Relaxed structures: Fm-3m Na2S(110) on Pn-3m SiC2N4(110)

2 cells of Na2S(110) on 1 of SiC2N4(110), with [001] along [001]; the film is strained by +2.5% and +2.5% in the plane and −1.5% along its normal. The learned potential PET-MAD placed the film on the substrate, for up to three pairs of terminations. DFT then relaxed up to 6 Å on each side of the interface, with the rest of the substrate held and the rest of the film rigid, and the same atoms of each slab alone.

The interface (16 C, 32 N, 32 Na, 16 S and 8 Si atoms), relaxed in r2SCAN+rVV10:
104
Lattice="6.6394 0 0 0 9.3895 0 0 0 48" pbc="T T F"
N 1.834 4.974 6.663
C 1.459 5.056 7.78
N 1.134 5.14 9.005
N 4.663 1.501 9.886
C 5.068 2.673 10.002
N 5.458 6.465 10.025
N 5.552 3.739 10.072
Si 6.593 5.148 10.108
C 4.733 7.362 10.239
N 3.877 8.237 10.483
Si 3.689 0.442 10.637
N 2.428 1.003 11.539
N 0.524 5.235 11.699
C 1.696 0.453 12.362
C 1.457 4.982 12.424
N 0.966 0 13.17
N 2.354 4.695 13.17
Si 0 0 14.536
N 5.674 1.366 14.536
C 4.98 2.347 14.536
N 4.286 3.329 14.536
Si 3.32 4.695 14.536
N 4.286 6.061 14.536
C 4.98 7.042 14.536
N 5.674 8.024 14.536
N 0.966 0 15.902
N 2.354 4.695 15.902
C 1.66 0 16.884
C 1.66 4.695 16.884
N 2.354 0 17.865
N 0.966 4.695 17.865
Si 3.32 0 19.231
N 4.286 1.366 19.231
C 4.98 2.347 19.231
N 5.674 3.329 19.231
Si 0 4.695 19.231
N 5.674 6.061 19.231
C 4.98 7.042 19.231
N 4.286 8.024 19.231
N 0.941 4.665 20.638
N 2.307 9.363 20.582
C 1.151 0.071 20.908
N 6.628 0.127 21.242
C 1.335 4.87 21.754
N 5.101 2.184 22.293
N 3.815 6.682 22.321
Si 5.746 0.639 22.595
C 4.16 7.818 22.554
C 4.7 3.18 22.839
N 4.442 8.963 22.815
N 1.728 5.046 22.896
N 4.346 4.207 23.375
Si 3.27 5.521 23.46
N 0.052 0.607 24.017
C 0.236 1.803 24.448
N 0.364 2.91 24.817
S 3.286 6.28 25.428
Na 1.813 9.04 25.435
Na 5.133 8.958 25.629
Na 5.164 3.837 25.777
Na 1.954 3.842 26.017
S 3.524 1.638 26.086
S 0.133 8.677 27.977
Na 1.778 1.615 28.114
Na 5.187 1.683 28.147
Na 1.707 6.421 28.079
Na 5.187 6.389 28.118
S 0.133 4.119 28.158
S 3.447 1.691 30.344
Na 1.803 4.038 30.344
Na 5.09 4.039 30.345
S 3.447 6.386 30.344
Na 1.803 8.733 30.344
Na 5.09 8.734 30.345
Na 1.77 1.692 32.601
Na 5.123 1.691 32.6
S 0.128 4.038 32.6
Na 1.77 6.386 32.601
Na 5.123 6.386 32.6
S 0.128 8.733 32.6
S 3.447 1.691 34.856
Na 1.803 4.038 34.856
Na 5.09 4.039 34.857
S 3.447 6.386 34.856
Na 1.803 8.733 34.856
Na 5.09 8.734 34.857
Na 1.77 1.692 37.113
Na 5.123 1.691 37.112
S 0.128 4.038 37.112
Na 1.77 6.386 37.113
Na 5.123 6.386 37.112
S 0.128 8.733 37.112
Na 1.795 4.038 39.35
Na 5.092 4.038 39.348
Na 1.795 8.732 39.35
Na 5.092 8.733 39.348
S 3.445 1.692 39.437
S 3.445 6.387 39.437
S 0.125 4.04 41.53
S 0.125 8.734 41.53
Na 1.604 1.692 41.556
Na 5.278 1.693 41.556
Na 1.604 6.387 41.556
Na 5.278 6.387 41.556

The strained slab of Fm-3m Na2S(110) alone (32 Na and 16 S atoms), relaxed in r2SCAN+rVV10:
48
Lattice="6.6394 0 0 0 9.3895 0 0 0 28.8" pbc="T T F"
S 3.277 1.782 6.601
Na 1.792 4.131 6.578
Na 4.759 4.13 6.573
S 3.28 6.477 6.601
Na 1.792 8.825 6.573
Na 4.757 8.825 6.578
S 6.599 4.13 8.696
S 6.6 8.825 8.696
Na 1.602 1.783 8.78
Na 4.955 1.781 8.779
Na 1.602 6.478 8.781
Na 4.955 6.473 8.779
S 3.282 1.782 11.015
Na 1.638 4.129 11.015
Na 4.925 4.13 11.016
S 3.282 6.476 11.015
Na 1.638 8.824 11.015
Na 4.925 8.824 11.016
Na 1.605 1.782 13.272
Na 4.958 1.782 13.271
S 6.602 4.129 13.271
Na 1.605 6.477 13.272
Na 4.958 6.476 13.271
S 6.602 8.824 13.271
S 3.282 1.782 15.527
Na 1.638 4.129 15.527
Na 4.925 4.13 15.528
S 3.282 6.476 15.527
Na 1.638 8.824 15.527
Na 4.925 8.824 15.528
Na 1.605 1.782 17.784
Na 4.958 1.782 17.784
S 6.602 4.129 17.784
Na 1.605 6.477 17.784
Na 4.958 6.476 17.784
S 6.602 8.824 17.784
Na 1.63 4.128 20.021
Na 4.927 4.129 20.019
Na 1.63 8.823 20.021
Na 4.927 8.824 20.019
S 3.28 1.783 20.108
S 3.28 6.478 20.108
Na 1.439 1.782 22.227
Na 5.113 1.783 22.227
S 6.599 4.13 22.201
Na 1.439 6.477 22.227
Na 5.113 6.478 22.227
S 6.599 8.825 22.201
